Relaxed point defects in PtSiS (Pbca)

Each is one defect in a periodic cell, named by the atoms that it adds and removes. Nearby atoms may have rearranged, and its site needn't be the most stable one. Unless it was free, the lattice is the bulk crystal's, which may come from another functional.

Pt in place of one Si atom (Pt33S32Si31, charge -1, atomic moments summing to 0.8 μB), loosely relaxed in r2SCAN+rVV10:
96
Lattice="0 11.6229 0 0 0 -11.7484 -11.5762 5.8114 0" pbc="T T T"
Si -2.247 3.972 -10.956
Pt -6.572 6.904 -10.973
Si -0.64 6.896 -10.953
Si -6.452 12.69 -10.953
Si -8.002 15.626 -10.955
Si -0.672 1.067 -10.944
Si -8.06 9.786 -10.917
Si -2.256 9.79 -10.944
Pt -5.773 4.531 -10.373
Pt -2.842 1.76 -10.324
Pt -0.085 4.686 -10.318
Pt -2.824 7.581 -10.334
Pt -5.873 10.495 -10.311
Pt -0.074 10.487 -10.316
Pt -8.613 13.409 -10.318
Pt -8.828 7.707 -10.19
S -3.53 5.234 -9.703
S -9.326 5.258 -9.684
S -5.146 8.177 -9.698
S -9.348 11.09 -9.68
S -3.552 11.058 -9.688
S -10.919 13.983 -9.698
S -5.145 13.951 -9.696
S -11.058 8.184 -9.646
S -6.435 5.249 -7.96
S -2.239 8.162 -7.951
S -2.26 2.343 -7.925
S -0.658 5.258 -7.936
S -8.055 8.182 -7.899
S -6.453 11.063 -7.936
S -0.656 11.06 -7.938
S -8.029 13.985 -7.935
Pt -8.751 4.689 -7.309
Pt -2.969 4.677 -7.32
Pt -11.531 7.583 -7.29
Pt -5.719 7.587 -7.32
Pt -8.763 10.495 -7.297
Pt -2.972 10.487 -7.312
Pt -11.499 13.403 -7.319
Pt -5.724 13.392 -7.313
Si -5.154 3.993 -6.699
Si -9.342 6.895 -6.665
Si -3.543 6.892 -6.706
Si -10.94 9.799 -6.68
Si -5.15 9.791 -6.692
Si -9.326 12.709 -6.688
Si -3.553 12.694 -6.68
Si -10.926 15.613 -6.688
Si -8.03 4.773 -5.067
Si -2.239 4.763 -5.081
Si -6.437 7.67 -5.078
Si -0.632 7.678 -5.078
Si -8.034 10.576 -5.061
Si -2.245 10.575 -5.072
Si -6.429 13.481 -5.07
Si -0.642 1.856 -5.047
Pt -5.853 4.067 -4.451
Pt -2.806 6.977 -4.464
Pt -0.066 4.074 -4.436
Pt -8.608 6.976 -4.424
Pt -5.858 9.88 -4.441
Pt -0.066 9.889 -4.443
Pt -8.603 12.791 -4.444
Pt -2.822 12.783 -4.441
S -5.11 6.403 -3.856
S -3.541 3.491 -3.832
S -10.914 6.406 -3.798
S -9.33 9.305 -3.811
S -3.544 9.302 -3.826
S -10.909 12.221 -3.825
S -5.131 12.21 -3.819
S -9.332 15.119 -3.825
S -6.438 3.473 -2.078
S -0.623 3.489 -2.059
S -2.194 6.393 -2.089
S -6.432 9.279 -2.057
S -0.645 9.309 -2.06
S -8.021 12.216 -2.066
S -2.232 12.214 -2.065
S -8.014 6.416 -2.041
Pt -5.598 6.883 -1.58
Pt -2.938 4.047 -1.46
Pt -11.488 6.978 -1.424
Pt -8.74 9.886 -1.427
Pt -2.96 9.875 -1.443
Pt -11.479 12.789 -1.444
Pt -5.711 12.774 -1.441
Pt -8.742 15.699 -1.447
Si -3.537 1.849 -0.82
Si -5.103 4.73 -0.839
Si -3.507 7.644 -0.844
Si -10.911 10.582 -0.803
Si -5.145 10.555 -0.805
Si -9.311 13.493 -0.812
Si -10.914 16.392 -0.805
Si -9.314 7.691 -0.739

Pt in place of one Si atom (Pt33S32Si31, charge -3, atomic moments summing to 0.8 μB), loosely relaxed in r2SCAN+rVV10:
96
Lattice="0 11.6229 0 0 0 -11.7484 -11.5762 5.8114 0" pbc="T T T"
Si -7.92 4.262 -10.993
Pt -6.749 6.552 -11.022
Si -0.66 1.071 -10.944
Si -2.241 3.965 -10.936
Si -0.642 6.898 -10.947
Si -8.068 9.77 -10.919
Si -2.264 9.774 -10.949
Si -6.459 12.683 -10.943
Pt -2.827 1.735 -10.315
Pt -5.684 4.37 -10.272
Pt -0.075 4.687 -10.315
Pt -2.831 7.576 -10.333
Pt -5.882 10.46 -10.325
Pt -0.086 10.487 -10.315
Pt -8.586 13.492 -10.341
Pt -8.859 7.709 -10.211
S -5.198 8.092 -9.784
S -3.492 5.226 -9.669
S -9.372 5.281 -9.652
S -3.558 11.028 -9.691
S -9.339 11.096 -9.679
S -10.906 13.996 -9.708
S -11.067 8.197 -9.633
S -5.105 13.839 -9.639
S -2.235 8.162 -7.952
S -2.263 2.333 -7.913
S -6.419 5.229 -7.948
S -0.648 5.26 -7.927
S -8.044 8.175 -7.933
S -6.453 11.048 -7.944
S -0.661 11.063 -7.934
S -8.015 13.988 -7.948
Pt -5.711 7.583 -7.355
Pt -8.747 4.695 -7.307
Pt -2.96 4.673 -7.305
Pt -11.534 7.588 -7.288
Pt -8.761 10.487 -7.305
Pt -2.972 10.484 -7.31
Pt -11.493 13.41 -7.323
Pt -5.718 13.369 -7.293
Si -5.15 3.981 -6.681
Si -9.332 6.91 -6.68
Si -3.546 6.893 -6.719
Si -10.933 9.799 -6.676
Si -5.154 9.776 -6.711
Si -9.313 12.711 -6.703
Si -3.551 12.685 -6.666
Si -10.92 15.619 -6.693
Si -8.024 4.771 -5.071
Si -2.243 4.761 -5.067
Si -6.432 7.662 -5.114
Si -0.631 7.681 -5.081
Si -8.033 10.575 -5.069
Si -2.247 10.58 -5.07
Si -6.427 13.481 -5.055
Si -0.639 1.857 -5.042
Pt -2.806 6.98 -4.475
Pt -5.859 9.877 -4.458
Pt -0.065 9.895 -4.451
Pt -8.602 12.79 -4.453
Pt -5.852 4.066 -4.438
Pt -0.064 4.076 -4.431
Pt -8.604 6.98 -4.444
Pt -2.82 12.789 -4.429
S -5.108 6.401 -3.89
S -9.331 15.113 -3.854
S -3.544 3.5 -3.808
S -10.911 6.413 -3.797
S -9.328 9.312 -3.815
S -3.544 9.305 -3.833
S -10.911 12.229 -3.827
S -5.132 12.211 -3.812
S -0.628 3.507 -2.051
S -8.015 6.437 -2.108
S -2.205 6.413 -2.072
S -6.439 9.298 -2.081
S -0.649 9.323 -2.06
S -8.022 12.237 -2.066
S -2.237 12.238 -2.057
S -6.43 3.505 -2.039
Pt -5.615 6.943 -1.607
Pt -8.754 15.715 -1.454
Pt -2.961 4.077 -1.427
Pt -11.475 6.99 -1.419
Pt -8.74 9.895 -1.432
Pt -2.967 9.887 -1.443
Pt -11.475 12.802 -1.437
Pt -5.708 12.788 -1.429
Si -3.542 1.872 -0.802
Si -5.145 4.809 -0.751
Si -9.27 7.675 -0.751
Si -3.548 7.661 -0.832
Si -10.907 10.594 -0.799
Si -5.155 10.559 -0.809
Si -9.299 13.527 -0.804
Si -10.912 16.402 -0.804

Pt in place of one S atom (Pt33S31Si32, charge -2), loosely relaxed in r2SCAN+rVV10:
96
Lattice="0 11.6229 0 0 0 -11.7484 -11.5762 5.8114 0" pbc="T T T"
Si -2.34 3.933 -10.951
Si -0.653 6.856 -10.964
Si -0.669 1.073 -10.927
Si -6.449 6.899 -10.927
Si -8.095 9.832 -10.901
Si -2.256 9.783 -10.926
Si -6.46 12.697 -10.94
Si -8.053 15.646 -10.946
Pt -0.222 4.637 -10.378
Pt -8.609 13.445 -10.356
Pt -2.867 1.726 -10.318
Pt -5.886 4.689 -10.308
Pt -8.611 7.577 -10.295
Pt -2.82 7.576 -10.31
Pt -5.881 10.488 -10.301
Pt -0.087 10.477 -10.305
S -9.361 5.24 -9.674
S -3.581 5.229 -9.69
S -5.14 8.149 -9.677
S -10.962 8.174 -9.69
S -3.556 11.027 -9.66
S -10.924 13.938 -9.707
S -5.157 13.956 -9.686
Pt -9.423 11.074 -9.613
S -2.251 2.331 -7.927
S -6.446 5.241 -7.929
S -0.641 5.23 -7.944
S -8.021 8.136 -7.926
S -2.238 8.133 -7.933
S -6.441 11.038 -7.898
S -0.653 11.039 -7.926
S -8.025 13.972 -7.922
Pt -8.76 4.662 -7.295
Pt -2.971 4.666 -7.306
Pt -11.507 7.574 -7.307
Pt -5.72 7.575 -7.288
Pt -2.968 10.468 -7.293
Pt -11.491 13.374 -7.313
Pt -5.72 13.378 -7.299
Pt -8.7 10.415 -7.213
Si -5.15 3.969 -6.682
Si -9.33 6.883 -6.675
Si -3.541 6.877 -6.684
Si -10.896 9.778 -6.677
Si -9.309 12.637 -6.704
Si -3.541 12.684 -6.678
Si -10.93 15.582 -6.683
Si -5.144 9.785 -6.642
Si -0.642 1.856 -5.065
Si -8.04 4.761 -5.059
Si -2.24 4.755 -5.075
Si -0.633 7.666 -5.076
Si -2.244 10.567 -5.06
Si -6.443 13.467 -5.06
Si -6.433 7.674 -5.045
Si -8.024 10.532 -4.994
Pt -5.864 4.061 -4.437
Pt -0.076 4.062 -4.431
Pt -8.611 6.973 -4.429
Pt -2.81 6.967 -4.445
Pt -5.847 9.869 -4.381
Pt -0.071 9.881 -4.441
Pt -8.609 12.769 -4.434
Pt -2.82 12.777 -4.44
S -3.551 3.487 -3.832
S -10.926 6.404 -3.805
S -5.133 6.397 -3.81
S -9.348 9.29 -3.768
S -3.524 9.292 -3.807
S -10.921 12.212 -3.822
S -5.133 12.21 -3.805
S -9.34 15.121 -3.814
S -6.46 3.494 -2.054
S -2.25 6.403 -2.062
S -0.663 9.317 -2.054
S -8.038 12.215 -2.06
S -2.251 12.221 -2.054
S -0.656 3.51 -2.043
S -8.037 6.417 -2.048
S -6.436 9.301 -2.025
Pt -11.507 12.792 -1.453
Pt -3 4.061 -1.447
Pt -11.513 6.978 -1.419
Pt -5.714 6.98 -1.418
Pt -8.761 9.867 -1.42
Pt -2.97 9.886 -1.42
Pt -5.724 12.78 -1.432
Pt -8.771 15.711 -1.442
Si -3.558 1.851 -0.807
Si -5.162 4.768 -0.801
Si -9.337 7.679 -0.776
Si -3.537 7.67 -0.798
Si -10.904 10.608 -0.757
Si -5.149 10.577 -0.78
Si -9.34 13.486 -0.822
Si -10.942 16.394 -0.797

Pt in place of one S atom (Pt33S31Si32, charge -4), loosely relaxed in r2SCAN+rVV10:
96
Lattice="0 11.6229 0 0 0 -11.7484 -11.5762 5.8114 0" pbc="T T T"
Si -2.336 3.929 -10.951
Si -8.058 15.662 -10.951
Si -0.665 1.07 -10.922
Si -0.642 6.833 -10.947
Si -6.456 6.918 -10.925
Si -2.244 9.774 -10.922
Si -8.103 9.911 -10.878
Si -6.461 12.667 -10.948
Pt -8.576 13.463 -10.374
Pt -2.873 1.719 -10.317
Pt -0.225 4.613 -10.344
Pt -5.892 4.706 -10.316
Pt -8.613 7.61 -10.294
Pt -2.816 7.566 -10.311
Pt -5.854 10.475 -10.31
Pt -0.078 10.473 -10.31
S -3.577 5.221 -9.685
S -9.359 5.26 -9.677
S -5.138 8.14 -9.67
S -10.964 8.173 -9.681
S -3.535 11.012 -9.651
S -10.902 13.913 -9.704
S -5.162 13.945 -9.7
Pt -9.435 11.138 -9.585
S -0.65 5.21 -7.95
S -2.263 2.321 -7.926
S -6.459 5.228 -7.937
S -8.028 8.131 -7.927
S -2.245 8.118 -7.925
S -6.449 11.017 -7.904
S -0.649 11.025 -7.934
S -8.028 13.95 -7.942
Pt -8.759 4.656 -7.301
Pt -2.987 4.654 -7.307
Pt -11.508 7.558 -7.302
Pt -5.722 7.567 -7.291
Pt -2.967 10.454 -7.289
Pt -11.49 13.361 -7.314
Pt -5.727 13.362 -7.302
Pt -8.729 10.383 -7.19
Si -5.16 3.956 -6.693
Si -9.33 6.875 -6.677
Si -3.543 6.859 -6.68
Si -10.911 9.766 -6.688
Si -9.312 12.612 -6.716
Si -3.547 12.67 -6.681
Si -10.927 15.569 -6.69
Si -5.15 9.781 -6.642
Si -0.64 1.86 -5.064
Si -8.043 4.761 -5.066
Si -2.245 4.763 -5.084
Si -0.635 7.664 -5.078
Si -2.241 10.568 -5.059
Si -6.448 13.462 -5.069
Si -6.428 7.676 -5.048
Si -8.016 10.527 -4.998
Pt -5.87 4.058 -4.446
Pt -0.088 4.067 -4.435
Pt -8.604 6.975 -4.434
Pt -2.814 6.972 -4.443
Pt -5.845 9.867 -4.383
Pt -0.069 9.88 -4.448
Pt -8.608 12.764 -4.44
Pt -2.82 12.78 -4.445
S -3.555 3.495 -3.847
S -10.928 6.41 -3.797
S -5.133 6.401 -3.806
S -9.344 9.291 -3.76
S -3.509 9.305 -3.798
S -10.922 12.212 -3.818
S -5.134 12.213 -3.812
S -9.334 15.127 -3.824
S -6.459 3.509 -2.056
S -2.25 6.405 -2.055
S -0.655 9.321 -2.055
S -8.038 12.23 -2.07
S -0.659 3.516 -2.038
S -8.035 6.439 -2.049
S -6.43 9.315 -2.028
S -2.251 12.23 -2.049
Pt -3.004 4.069 -1.438
Pt -11.512 6.989 -1.414
Pt -5.713 6.994 -1.415
Pt -8.758 9.886 -1.416
Pt -2.965 9.892 -1.418
Pt -11.501 12.789 -1.44
Pt -5.723 12.781 -1.44
Pt -8.778 15.728 -1.448
Si -3.563 1.856 -0.808
Si -5.165 4.777 -0.803
Si -9.337 7.704 -0.773
Si -3.532 7.677 -0.795
Si -5.146 10.579 -0.785
Si -9.33 13.5 -0.818
Si -10.939 16.404 -0.799
Si -10.903 10.602 -0.73

Pt in place of one S atom (Pt33S31Si32, charge -1, atomic moments summing to 0.7 μB), loosely relaxed in r2SCAN+rVV10:
96
Lattice="0 11.6229 0 0 0 -11.7484 -11.5762 5.8114 0" pbc="T T T"
Si -0.657 6.865 -10.954
Si -8.045 15.66 -10.952
Si -0.664 1.072 -10.929
Si -2.319 3.951 -10.949
Si -6.446 6.9 -10.931
Si -8.075 9.809 -10.929
Si -2.258 9.785 -10.929
Si -6.45 12.707 -10.939
Pt -0.182 4.643 -10.357
Pt -8.596 13.461 -10.351
Pt -2.852 1.743 -10.31
Pt -5.878 4.693 -10.308
Pt -8.619 7.576 -10.303
Pt -2.826 7.576 -10.307
Pt -5.882 10.489 -10.301
Pt -0.086 10.479 -10.307
S -9.357 5.245 -9.674
S -3.571 5.238 -9.683
S -10.948 8.162 -9.686
S -5.141 8.154 -9.676
S -3.559 11.039 -9.669
S -10.923 13.942 -9.699
S -5.144 13.962 -9.683
Pt -9.37 11.085 -9.637
S -2.249 2.332 -7.926
S -6.449 5.24 -7.928
S -0.648 5.228 -7.936
S -8.027 8.138 -7.913
S -2.239 8.14 -7.929
S -6.451 11.042 -7.901
S -0.658 11.038 -7.929
S -8.027 13.968 -7.922
Pt -8.762 4.66 -7.296
Pt -2.973 4.665 -7.302
Pt -11.512 7.567 -7.305
Pt -5.722 7.572 -7.29
Pt -2.971 10.473 -7.297
Pt -11.498 13.371 -7.311
Pt -5.723 13.381 -7.299
Pt -8.723 10.42 -7.213
Si -5.151 3.97 -6.679
Si -9.335 6.875 -6.672
Si -3.542 6.876 -6.681
Si -10.917 9.773 -6.673
Si -5.146 9.783 -6.653
Si -9.317 12.649 -6.691
Si -3.545 12.685 -6.677
Si -10.935 15.582 -6.68
Si -0.647 1.851 -5.062
Si -8.041 4.758 -5.059
Si -2.246 4.754 -5.068
Si -0.639 7.661 -5.07
Si -2.248 10.567 -5.06
Si -6.442 13.47 -5.057
Si -6.434 7.668 -5.045
Si -8.024 10.548 -4.995
Pt -5.865 4.062 -4.436
Pt -0.079 4.059 -4.431
Pt -8.614 6.969 -4.429
Pt -2.817 6.966 -4.442
Pt -5.847 9.869 -4.395
Pt -0.074 9.876 -4.438
Pt -8.612 12.774 -4.43
Pt -2.825 12.777 -4.438
S -3.554 3.485 -3.823
S -10.928 6.398 -3.803
S -5.134 6.395 -3.806
S -9.349 9.288 -3.787
S -3.534 9.292 -3.807
S -10.924 12.208 -3.815
S -5.135 12.209 -3.802
S -9.344 15.113 -3.815
S -6.459 3.492 -2.054
S -8.036 6.413 -2.053
S -2.248 6.401 -2.06
S -0.666 9.307 -2.054
S -8.037 12.213 -2.055
S -2.249 12.216 -2.055
S -0.664 3.499 -2.048
S -6.444 9.302 -2.035
Pt -2.993 4.064 -1.442
Pt -11.515 6.974 -1.421
Pt -5.719 6.978 -1.423
Pt -8.763 9.868 -1.432
Pt -2.972 9.882 -1.423
Pt -11.507 12.788 -1.441
Pt -5.722 12.78 -1.429
Pt -8.768 15.71 -1.445
Si -3.553 1.851 -0.804
Si -5.159 4.766 -0.802
Si -9.339 7.673 -0.791
Si -3.54 7.667 -0.8
Si -10.921 10.588 -0.776
Si -5.149 10.574 -0.785
Si -9.337 13.489 -0.818
Si -10.942 16.388 -0.8

Si in place of one Pt atom (Pt31S32Si33, charge +2), relaxed in r2SCAN+rVV10:
96
Lattice="0 11.6229 0 0 0 -11.7484 -11.5762 5.8114 0" pbc="T T T"
Si -6.479 13.259 -11.054
Si -6.491 6.831 -10.981
Si -0.647 6.858 -10.952
Si -2.254 9.766 -10.953
Si -0.642 1.06 -10.945
Si -2.24 3.967 -10.948
Si -8.116 9.742 -10.897
Si -8.101 15.651 -10.947
Pt -2.814 1.749 -10.315
Pt -5.877 4.633 -10.326
Pt -0.077 4.656 -10.309
Pt -8.641 7.535 -10.296
Pt -2.817 7.553 -10.324
Si -5.756 10.148 -10.325
Pt -0.096 10.472 -10.305
Pt -8.633 13.402 -10.31
S -9.374 5.228 -9.654
S -3.559 5.212 -9.689
S -10.926 8.138 -9.679
S -5.134 8.095 -9.699
S -3.612 10.983 -9.658
S -9.339 11.061 -9.675
S -10.931 13.948 -9.691
S -5.08 13.942 -9.616
S -6.423 11.032 -7.986
S -2.239 2.314 -7.928
S -6.448 5.218 -7.931
S -0.654 5.217 -7.929
S -8.035 8.13 -7.917
S -2.242 8.127 -7.931
S -0.667 11.033 -7.927
S -8.035 13.949 -7.91
Pt -2.97 4.645 -7.305
Pt -8.763 4.652 -7.293
Pt -11.506 7.554 -7.302
Pt -5.727 7.555 -7.291
Pt -8.751 10.461 -7.303
Pt -2.974 10.452 -7.297
Pt -11.506 13.361 -7.306
Pt -5.719 13.363 -7.28
Si -5.143 3.964 -6.665
Si -9.336 6.862 -6.664
Si -3.539 6.858 -6.674
Si -10.93 9.766 -6.67
Si -5.15 9.769 -6.675
Si -9.334 12.67 -6.668
Si -3.533 12.668 -6.662
Si -10.94 15.575 -6.674
Si -0.641 1.841 -5.059
Si -2.24 4.745 -5.066
Si -8.038 4.754 -5.056
Si -0.643 7.652 -5.064
Si -8.04 10.562 -5.056
Si -2.24 10.557 -5.06
Si -6.438 7.663 -5.047
Si -6.439 13.469 -5.035
Pt -5.859 4.06 -4.43
Pt -0.067 4.051 -4.43
Pt -8.61 6.965 -4.428
Pt -2.817 6.956 -4.441
Pt -5.863 9.877 -4.429
Pt -0.07 9.863 -4.431
Pt -8.613 12.77 -4.427
Pt -2.817 12.767 -4.426
S -3.546 3.475 -3.815
S -10.918 6.385 -3.806
S -5.13 6.391 -3.811
S -9.334 9.293 -3.79
S -3.546 9.285 -3.818
S -10.921 12.194 -3.811
S -5.132 12.2 -3.767
S -9.339 15.101 -3.809
S -6.446 3.487 -2.07
S -0.653 3.471 -2.058
S -8.029 6.396 -2.06
S -2.234 6.375 -2.074
S -0.647 9.277 -2.063
S -2.228 12.195 -2.069
S -6.423 9.295 -2.028
S -8.036 12.206 -2.042
Pt -2.936 9.862 -1.459
Pt -2.953 4.053 -1.441
Pt -11.504 6.959 -1.436
Pt -5.714 6.958 -1.438
Pt -8.742 9.871 -1.408
Pt -11.513 12.761 -1.441
Pt -5.715 12.794 -1.411
Pt -8.77 15.69 -1.441
Si -3.502 1.844 -0.816
Si -5.124 4.755 -0.825
Si -3.52 7.646 -0.828
Si -9.337 7.651 -0.802
Si -10.933 10.554 -0.806
Si -5.076 10.557 -0.824
Si -9.36 13.478 -0.824
Si -10.946 16.373 -0.804

Si in place of one Pt atom (Pt31S32Si33, charge +4), loosely relaxed in r2SCAN+rVV10:
96
Lattice="0 11.6229 0 0 0 -11.7484 -11.5762 5.8114 0" pbc="T T T"
Si -2.234 3.979 -10.957
Si -6.47 6.835 -10.979
Si -0.635 6.862 -10.953
Si -8.237 9.743 -10.97
Si -2.227 9.742 -10.954
Si -6.485 13.292 -11.048
Si -8.101 15.664 -10.957
Si -0.637 1.072 -10.947
Pt -2.81 1.766 -10.318
Pt -5.873 4.636 -10.324
Pt -0.066 4.657 -10.317
Pt -2.805 7.548 -10.312
Pt -8.615 7.555 -10.294
Pt -0.09 10.481 -10.301
Pt -8.636 13.418 -10.308
Si -5.695 10.188 -10.029
S -3.549 5.213 -9.691
S -9.367 5.26 -9.666
S -10.916 8.143 -9.677
S -3.599 10.983 -9.672
S -9.313 11.074 -9.67
S -10.929 13.957 -9.686
S -5.116 8.072 -9.65
S -5.071 13.952 -9.615
S -6.406 10.987 -7.991
S -2.232 2.311 -7.931
S -6.446 5.211 -7.924
S -0.644 5.22 -7.939
S -8.033 8.116 -7.908
S -2.235 8.125 -7.924
S -0.667 11.037 -7.923
S -8.033 13.947 -7.915
Pt -2.961 4.633 -7.31
Pt -8.761 4.651 -7.291
Pt -5.722 7.529 -7.274
Pt -11.505 7.553 -7.303
Pt -8.753 10.449 -7.31
Pt -2.965 10.443 -7.287
Pt -11.506 13.361 -7.308
Pt -5.711 13.363 -7.295
Si -5.135 3.965 -6.661
Si -3.528 6.841 -6.67
Si -9.345 6.854 -6.66
Si -10.936 9.764 -6.67
Si -9.338 12.669 -6.673
Si -3.526 12.67 -6.661
Si -10.938 15.571 -6.671
Si -5.111 9.716 -6.641
Si -0.644 1.841 -5.06
Si -8.042 4.748 -5.053
Si -2.239 4.743 -5.069
Si -0.644 7.651 -5.066
Si -8.048 10.565 -5.057
Si -6.446 7.648 -5.034
Si -2.236 10.566 -5.047
Si -6.45 13.469 -5.049
Pt -5.859 4.052 -4.431
Pt -0.069 4.052 -4.43
Pt -8.618 6.96 -4.422
Pt -2.818 6.951 -4.439
Pt -5.866 9.872 -4.426
Pt -0.073 9.863 -4.428
Pt -8.62 12.772 -4.433
Pt -2.821 12.771 -4.422
S -3.548 3.473 -3.819
S -10.926 6.381 -3.806
S -5.131 6.381 -3.805
S -9.343 9.286 -3.8
S -3.545 9.278 -3.816
S -10.924 12.195 -3.812
S -5.135 12.209 -3.778
S -9.348 15.095 -3.81
S -6.45 3.485 -2.069
S -0.66 3.464 -2.072
S -8.025 6.389 -2.065
S -2.233 6.375 -2.079
S -0.67 9.277 -2.053
S -8.05 12.219 -2.057
S -2.24 12.196 -2.063
S -6.451 9.277 -2.029
Pt -8.777 15.687 -1.45
Pt -2.95 4.062 -1.449
Pt -11.51 6.958 -1.44
Pt -5.709 6.951 -1.44
Pt -8.756 9.882 -1.45
Pt -2.95 9.854 -1.443
Pt -11.523 12.768 -1.447
Pt -5.736 12.826 -1.415
Si -5.093 10.614 -1.008
Si -3.502 1.865 -0.817
Si -5.119 4.752 -0.821
Si -9.341 7.637 -0.824
Si -3.518 7.616 -0.816
Si -10.956 10.559 -0.828
Si -9.372 13.484 -0.823
Si -10.951 16.375 -0.804

Si in place of one Pt atom (Pt31S32Si33, charge +3, atomic moments summing to 0.6 μB), loosely relaxed in r2SCAN+rVV10:
96
Lattice="0 11.6229 0 0 0 -11.7484 -11.5762 5.8114 0" pbc="T T T"
Si -6.483 13.287 -11.052
Si -2.237 3.972 -10.954
Si -6.481 6.829 -10.982
Si -0.641 6.859 -10.952
Si -8.102 15.658 -10.954
Si -0.64 1.065 -10.947
Si -8.162 9.744 -10.932
Si -2.239 9.755 -10.95
Pt -2.812 1.756 -10.315
Pt -5.874 4.632 -10.327
Pt -0.072 4.656 -10.312
Pt -8.626 7.544 -10.296
Pt -2.811 7.55 -10.318
Pt -0.091 10.477 -10.3
Pt -8.636 13.41 -10.31
Si -5.73 10.17 -10.187
S -9.37 5.245 -9.661
S -3.553 5.211 -9.69
S -10.92 8.14 -9.68
S -5.127 8.083 -9.679
S -3.599 10.983 -9.662
S -9.329 11.065 -9.675
S -10.93 13.952 -9.689
S -5.074 13.947 -9.615
S -6.411 11.003 -8.02
S -2.235 2.313 -7.929
S -6.446 5.213 -7.928
S -0.648 5.22 -7.933
S -8.034 8.121 -7.914
S -2.238 8.125 -7.927
S -0.666 11.036 -7.922
S -8.033 13.948 -7.914
Pt -2.965 4.64 -7.306
Pt -8.762 4.651 -7.293
Pt -5.726 7.541 -7.284
Pt -11.505 7.554 -7.304
Pt -2.969 10.446 -7.293
Pt -8.751 10.456 -7.312
Pt -11.506 13.361 -7.307
Pt -5.714 13.362 -7.291
Si -5.139 3.964 -6.663
Si -3.534 6.85 -6.672
Si -9.341 6.858 -6.662
Si -5.131 9.741 -6.666
Si -10.932 9.766 -6.67
Si -9.335 12.67 -6.673
Si -3.529 12.669 -6.662
Si -10.938 15.573 -6.671
Si -0.642 1.84 -5.059
Si -2.239 4.744 -5.066
Si -8.04 4.751 -5.054
Si -0.644 7.651 -5.064
Si -8.043 10.564 -5.06
Si -2.24 10.559 -5.051
Si -6.442 7.658 -5.04
Si -6.442 13.465 -5.043
Pt -5.859 4.055 -4.433
Pt -0.067 4.052 -4.43
Pt -8.615 6.964 -4.426
Pt -2.819 6.953 -4.439
Pt -5.862 9.878 -4.431
Pt -0.072 9.862 -4.429
Pt -8.617 12.771 -4.432
Pt -2.819 12.768 -4.424
S -3.547 3.474 -3.818
S -10.923 6.382 -3.805
S -5.131 6.385 -3.81
S -9.336 9.29 -3.796
S -3.548 9.282 -3.812
S -10.923 12.195 -3.811
S -5.134 12.204 -3.769
S -9.344 15.098 -3.809
S -6.448 3.486 -2.073
S -0.656 3.468 -2.066
S -8.029 6.394 -2.064
S -2.234 6.376 -2.075
S -0.663 9.278 -2.058
S -8.041 12.214 -2.05
S -2.236 12.194 -2.066
S -6.431 9.293 -2.022
Pt -2.952 4.057 -1.446
Pt -11.508 6.958 -1.438
Pt -5.714 6.955 -1.441
Pt -8.744 9.877 -1.428
Pt -2.95 9.861 -1.44
Pt -11.519 12.766 -1.444
Pt -5.726 12.81 -1.408
Pt -8.774 15.689 -1.446
Si -5.096 10.585 -0.859
Si -3.502 1.854 -0.817
Si -5.122 4.754 -0.826
Si -9.339 7.647 -0.814
Si -3.522 7.631 -0.822
Si -10.942 10.557 -0.817
Si -9.367 13.48 -0.825
Si -10.951 16.374 -0.805

Si in place of one S atom (Pt32S31Si33, charge +2), relaxed in r2SCAN+rVV10:
96
Lattice="0 11.6229 0 0 0 -11.7484 -11.5762 5.8114 0" pbc="T T T"
Si -2.29 3.936 -10.966
Si -8.015 4.103 -10.957
Si -0.647 1.088 -10.942
Si -6.411 6.873 -10.94
Si -0.645 6.905 -10.945
Si -7.944 9.728 -10.934
Si -2.242 9.782 -10.947
Si -6.446 12.658 -10.936
Pt -2.833 1.748 -10.312
Pt -5.847 4.652 -10.305
Pt -0.082 4.717 -10.257
Pt -8.603 7.535 -10.319
Pt -2.816 7.57 -10.316
Pt -5.803 10.45 -10.328
Pt -0.074 10.494 -10.311
Pt -8.637 13.369 -10.31
Si -9.382 11.104 -9.757
S -9.344 5.241 -9.671
S -3.541 5.228 -9.7
S -5.115 8.136 -9.686
S -10.91 8.164 -9.686
S -3.528 11.046 -9.685
S -5.136 13.936 -9.69
S -10.92 13.987 -9.696
S -8.027 13.97 -7.951
S -2.245 2.331 -7.934
S -6.44 5.232 -7.931
S -0.675 5.251 -7.923
S -8.03 8.145 -7.888
S -2.242 8.148 -7.937
S -6.458 11.037 -7.949
S -0.657 11.048 -7.933
Pt -8.756 4.658 -7.298
Pt -2.974 4.656 -7.308
Pt -11.516 7.558 -7.311
Pt -5.715 7.562 -7.309
Pt -8.762 10.432 -7.347
Pt -2.968 10.475 -7.315
Pt -11.519 13.386 -7.318
Pt -5.727 13.373 -7.323
Si -5.147 3.958 -6.683
Si -9.348 6.862 -6.664
Si -3.54 6.869 -6.684
Si -10.952 9.768 -6.699
Si -5.139 9.772 -6.696
Si -9.346 12.668 -6.733
Si -3.547 12.682 -6.685
Si -10.938 15.592 -6.675
Si -0.65 1.842 -5.066
Si -8.032 4.741 -5.056
Si -2.248 4.749 -5.069
Si -6.427 7.632 -5.06
Si -0.651 7.658 -5.071
Si -2.246 10.562 -5.074
Si -6.433 13.472 -5.076
Si -7.996 10.593 -4.994
Pt -8.628 12.779 -4.473
Pt -5.858 4.051 -4.436
Pt -0.072 4.056 -4.441
Pt -8.61 6.948 -4.425
Pt -2.822 6.96 -4.442
Pt -5.846 9.859 -4.441
Pt -0.073 9.864 -4.431
Pt -2.826 12.77 -4.442
S -9.328 9.281 -3.855
S -3.55 3.472 -3.823
S -10.924 6.386 -3.81
S -5.128 6.377 -3.808
S -3.549 9.283 -3.824
S -10.931 12.199 -3.822
S -5.14 12.196 -3.815
S -9.34 15.081 -3.805
S -6.445 3.464 -2.051
S -2.239 6.386 -2.069
S -6.442 9.276 -2.056
S -0.655 9.288 -2.062
S -8.026 12.195 -2.072
S -2.234 12.2 -2.067
S -0.645 3.481 -2.048
S -8.031 6.368 -2.048
Pt -2.966 4.049 -1.455
Pt -5.708 6.945 -1.434
Pt -11.505 6.965 -1.432
Pt -8.742 9.873 -1.427
Pt -2.954 9.864 -1.448
Pt -11.513 12.772 -1.442
Pt -5.721 12.758 -1.438
Pt -8.746 15.669 -1.413
Si -3.543 1.832 -0.815
Si -5.131 4.736 -0.816
Si -9.33 7.654 -0.809
Si -3.53 7.653 -0.815
Si -5.122 10.55 -0.823
Si -10.933 10.574 -0.776
Si -9.345 13.417 -0.808
Si -10.941 16.375 -0.808
